Relaxed surfaces of Zn2MgCl6 (P-31m)

Miller indices refer to the conventional cell with roughly a = 6.2 Å, c = 5.8 Å. A slab's termination, or an adsorbate's site, needn't be the most stable one. Unless it was free, the lattice is the bulk crystal's, which may come from another functional.

A (0001) slab (18 Cl, 3 Mg and 6 Zn atoms), relaxed in r2SCAN+rVV10:
27
Lattice="6.1691 0 0 -3.0846 5.3426 0 0 0 28.6972" pbc="T T F"
Cl 4.086 0 7.16
Cl 1.041 1.804 7.16
Cl -2.043 3.539 7.16
Mg 0 0 8.528
Zn 3.085 1.781 8.528
Zn 0 3.562 8.528
Cl 2.083 0 9.895
Cl -1.041 1.804 9.895
Cl 2.043 3.539 9.895
Cl 4.086 0 12.981
Cl 1.041 1.804 12.981
Cl -2.043 3.539 12.981
Mg 0 0 14.349
Zn 3.085 1.781 14.349
Zn 0 3.562 14.349
Cl 2.083 0 15.716
Cl -1.041 1.804 15.716
Cl 2.043 3.539 15.716
Cl 4.086 0 18.803
Cl 1.041 1.804 18.803
Cl -2.043 3.539 18.803
Mg 0 0 20.169
Zn 3.085 1.781 20.169
Zn 0 3.562 20.169
Cl 2.083 0 21.538
Cl -1.041 1.804 21.538
Cl 2.043 3.539 21.538

A (10-12) slab (30 Cl, 5 Mg and 10 Zn atoms), relaxed in r2SCAN+rVV10:
45
Lattice="6.1691 0 0 0 12.168 0 0 0 28.671" pbc="T T F"
Cl 4.404 11.535 7.301
Cl 1.102 9.51 7.984
Zn 0.027 11.526 8.591
Cl 4.171 8.101 8.883
Mg 3.108 10.447 9.145
Cl 1.823 0.411 9.333
Cl 1.063 6.474 9.703
Zn 0.019 8.636 10.11
Cl 4.094 4.923 10.552
Cl 5.109 10.869 10.577
Zn 3.098 7.167 10.897
Cl 2.034 9.358 11.236
Cl 1.043 3.321 11.426
Mg 0.008 5.549 11.771
Cl 5.131 7.775 12.134
Cl 4.125 1.801 12.253
Zn 3.09 4.009 12.604
Cl 2.092 6.228 12.955
Cl 1.005 0.22 13.142
Zn 0.001 2.435 13.471
Cl 5.13 4.628 13.832
Cl 4.118 10.802 14.021
Mg 3.085 0.878 14.336
Cl 2.051 3.121 14.65
Cl 1.039 9.296 14.839
Zn 6.168 11.489 15.2
Cl 5.165 1.536 15.529
Cl 4.077 7.695 15.716
Zn 3.08 9.915 16.067
Cl 2.044 12.123 16.418
Cl 1.038 6.148 16.537
Mg 6.161 8.375 16.9
Cl 5.127 10.603 17.245
Cl 4.135 4.566 17.435
Zn 3.071 6.757 17.774
Cl 1.06 3.055 18.094
Cl 2.075 9.001 18.119
Zn 6.15 5.288 18.561
Cl 5.106 7.45 18.968
Cl 4.346 1.345 19.338
Mg 3.061 3.477 19.527
Cl 1.998 5.822 19.788
Zn 6.142 2.398 20.08
Cl 5.067 4.413 20.687
Cl 1.765 2.389 21.37

A (10-11) slab (18 Cl, 3 Mg and 6 Zn atoms), relaxed in r2SCAN+rVV10:
27
Lattice="6.1691 0 0 3.0846 7.9012 0 0 0 26.6993" pbc="T T F"
Cl 4.396 1.235 7.173
Zn 6.189 1.654 8.389
Cl 4.179 7.45 8.476
Cl 1.815 2.891 8.755
Mg 3.1 0.814 9.276
Cl 7.242 6.417 9.791
Cl 5.103 1.686 10.482
Zn 3.095 7.322 10.765
Cl 4.138 5.146 11.09
Cl 2.025 0.465 11.609
Zn 6.174 6.182 12.009
Cl 7.174 3.963 12.432
Cl 8.21 7.179 12.958
Mg 3.085 4.965 13.35
Cl 4.129 2.75 13.741
Cl 5.164 5.966 14.268
Zn 6.165 3.748 14.69
Cl 1.059 1.563 15.091
Cl 2.031 4.783 15.609
Zn 3.074 2.607 15.934
Cl 4.15 0.342 16.217
Cl 5.097 3.512 16.908
Mg 6.154 1.214 17.423
Cl 4.355 7.038 17.944
Cl 1.99 2.479 18.224
Zn 3.064 0.374 18.31
Cl 4.858 0.793 19.526

A (11-23) slab (42 Cl, 7 Mg and 14 Zn atoms), relaxed in r2SCAN+rVV10:
63
Lattice="10.6853 0 0 5.3426 10.9323 0 0 0 27.5986" pbc="T T F"
Cl 10.685 0.901 7.24
Cl 3.526 1.198 7.537
Cl 7.159 1.198 7.537
Zn 1.737 0.351 8.666
Zn 8.948 0.351 8.666
Cl 7.158 8.929 8.755
Cl 10.685 8.938 8.818
Cl 14.212 8.929 8.755
Mg 5.343 0.453 8.948
Cl 5.343 6.32 10.433
Cl 8.879 6.369 10.431
Cl 12.492 6.369 10.431
Cl 10.685 0.409 10.456
Mg 5.343 8.831 10.485
Zn 8.919 8.848 10.557
Zn 12.452 8.848 10.557
Cl 3.539 0.3 10.674
Cl 7.146 0.3 10.674
Cl 3.542 3.731 12.073
Cl 7.143 3.731 12.073
Cl 10.685 3.696 12.098
Zn 3.566 6.195 12.13
Zn 7.12 6.195 12.13
Mg 10.685 6.182 12.139
Cl 7.124 8.654 12.211
Cl 10.685 8.657 12.243
Cl 14.247 8.654 12.211
Cl 1.807 1.144 13.748
Cl 8.878 1.144 13.748
Cl 5.343 1.103 13.781
Zn 1.783 3.588 13.799
Mg 5.343 3.588 13.799
Zn 8.903 3.588 13.799
Cl 5.343 6.073 13.818
Cl 8.878 6.032 13.85
Cl 12.492 6.032 13.85
Cl 5.343 9.451 15.356
Cl 8.904 9.455 15.388
Cl 12.466 9.455 15.388
Zn 3.566 0.981 15.468
Zn 7.12 0.981 15.468
Mg 10.685 0.994 15.46
Cl 3.542 3.446 15.525
Cl 7.143 3.446 15.525
Cl 10.685 3.481 15.5
Cl 3.539 6.877 16.925
Cl 7.146 6.877 16.925
Zn 7.109 9.261 17.042
Zn 14.261 9.261 17.042
Cl 10.685 6.767 17.142
Mg 10.685 9.277 17.114
Cl 1.806 0.807 17.168
Cl 8.879 0.807 17.168
Cl 5.343 0.856 17.166
Mg 5.343 6.723 18.65
Cl 5.343 9.17 18.78
Cl 8.87 9.179 18.843
Cl 12.501 9.179 18.843
Zn 8.948 6.825 18.932
Zn 12.422 6.825 18.932
Cl 3.526 5.978 20.061
Cl 7.159 5.978 20.061
Cl 10.685 6.276 20.358
